Relaxed structures: Im-3m Nb(100) on Fm-3m LaN(100)

5 cells of Nb(100) on 4 of LaN(100), with [012] along [011]; the film is strained by +1.6% and +1.6% in the plane and −1.7% along its normal. The learned potential PET-MAD placed the film on the substrate, for up to three pairs of terminations. DFT then relaxed up to 6 Å on each side of the interface, with the rest of the substrate held and the rest of the film rigid, and the same atoms of each slab alone.

The interface (La36N36Nb35), relaxed in r2SCAN+rVV10:
107
Lattice="7.4812 0 0 0 7.4812 0 0 0 46.08" pbc="T T F"
La 0.002 0.002 6.712
La 3.743 0.002 6.712
La 0.002 3.743 6.712
La 3.743 3.743 6.712
N 1.864 1.858 6.806
N 5.604 1.858 6.806
N 1.864 5.598 6.806
N 5.604 5.598 6.806
N 3.737 0.003 9.158
N 7.477 0.003 9.158
La 1.873 1.871 9.239
La 5.614 1.871 9.239
N 3.737 3.743 9.158
N 7.477 3.743 9.158
La 1.873 5.611 9.239
La 5.614 5.611 9.239
La 0 0 11.834
La 3.741 0 11.834
N 1.87 1.87 11.834
N 5.611 1.87 11.834
La 0 3.741 11.834
La 3.741 3.741 11.834
N 1.87 5.611 11.834
N 5.611 5.611 11.834
N 0 0 14.479
N 3.741 0 14.479
La 1.87 1.87 14.479
La 5.611 1.87 14.479
N 0 3.741 14.479
N 3.741 3.741 14.479
La 1.87 5.611 14.479
La 5.611 5.611 14.479
La 0 0 17.123
La 3.741 0 17.123
N 1.87 1.87 17.123
N 5.611 1.87 17.123
La 0 3.741 17.123
La 3.741 3.741 17.123
N 1.87 5.611 17.123
N 5.611 5.611 17.123
N 0 0 19.768
N 3.741 0 19.768
La 1.87 1.87 19.768
La 5.611 1.87 19.768
N 0 3.741 19.768
N 3.741 3.741 19.768
La 1.87 5.611 19.768
La 5.611 5.611 19.768
La 0 0 22.413
La 3.741 0 22.413
N 1.87 1.87 22.413
N 5.611 1.87 22.413
La 0 3.741 22.413
La 3.741 3.741 22.413
N 1.87 5.611 22.413
N 5.611 5.611 22.413
N 3.741 -0.001 25.02
La 1.865 1.869 25.013
La 5.61 1.876 25.013
La 1.872 5.605 25.013
La 5.617 5.612 25.013
N 0 -0.001 25.104
N 3.741 3.74 25.104
N 0 3.74 25.183
La 3.741 7.48 27.473
La 0 -0.001 27.637
La 0 3.74 27.632
La 3.741 3.74 27.637
N 1.82 1.816 27.717
N 5.557 1.921 27.718
N 1.924 5.559 27.718
N 5.663 5.664 27.718
Nb 1.915 1.295 29.69
Nb 5.036 1.824 29.69
Nb 2.446 5.655 29.69
Nb 5.566 6.185 29.691
Nb 0.001 3.737 30.497
Nb 6.9 1.341 31.478
Nb 2.398 3.157 31.478
Nb 5.085 4.321 31.476
Nb 0.582 6.136 31.477
Nb 3.741 7.48 31.523
Nb 1.538 0.782 33.095
Nb 4.525 2.203 33.095
Nb 2.958 5.277 33.095
Nb 5.945 6.697 33.095
Nb 0.001 3.74 33.271
Nb 3.743 0.001 34.699
Nb 6.735 1.497 34.699
Nb 2.247 2.993 34.699
Nb 5.239 4.489 34.699
Nb 0.75 5.986 34.699
Nb 1.5 0.75 36.335
Nb 4.493 2.247 36.335
Nb 0.004 3.743 36.335
Nb 2.997 5.239 36.335
Nb 5.989 6.735 36.335
Nb 3.742 -0.001 37.981
Nb 6.735 1.496 37.981
Nb 2.246 2.992 37.981
Nb 5.238 4.488 37.981
Nb 0.75 5.984 37.981
Nb 1.496 0.743 39.406
Nb 4.489 2.239 39.406
Nb 0 3.736 39.406
Nb 2.993 5.232 39.406
Nb 5.985 6.728 39.406

The strained slab of Im-3m Nb(100) alone (Nb35), relaxed in r2SCAN+rVV10:
35
Lattice="7.4812 0 0 0 7.4812 0 0 0 23.04" pbc="T T F"
Nb 1.502 0.742 6.879
Nb 4.495 2.239 6.879
Nb 0.006 3.735 6.879
Nb 2.998 5.231 6.879
Nb 5.991 6.727 6.879
Nb 6.739 1.491 8.274
Nb 2.25 2.987 8.274
Nb 5.242 4.484 8.274
Nb 0.754 5.98 8.274
Nb 3.746 7.476 8.274
Nb 1.502 0.744 9.901
Nb 4.495 2.24 9.901
Nb 0.006 3.736 9.901
Nb 2.998 5.232 9.901
Nb 5.991 6.729 9.901
Nb 6.741 1.494 11.516
Nb 2.252 2.99 11.516
Nb 5.245 4.486 11.516
Nb 0.756 5.982 11.516
Nb 3.749 7.479 11.516
Nb 1.506 0.747 13.153
Nb 4.499 2.243 13.153
Nb 0.01 3.74 13.153
Nb 3.003 5.236 13.153
Nb 5.995 6.732 13.153
Nb 6.74 1.492 14.799
Nb 2.252 2.989 14.799
Nb 5.244 4.485 14.799
Nb 0.756 5.981 14.799
Nb 3.748 7.477 14.799
Nb 1.502 0.74 16.224
Nb 4.495 2.236 16.224
Nb 0.006 3.732 16.224
Nb 2.998 5.229 16.224
Nb 5.991 6.725 16.224
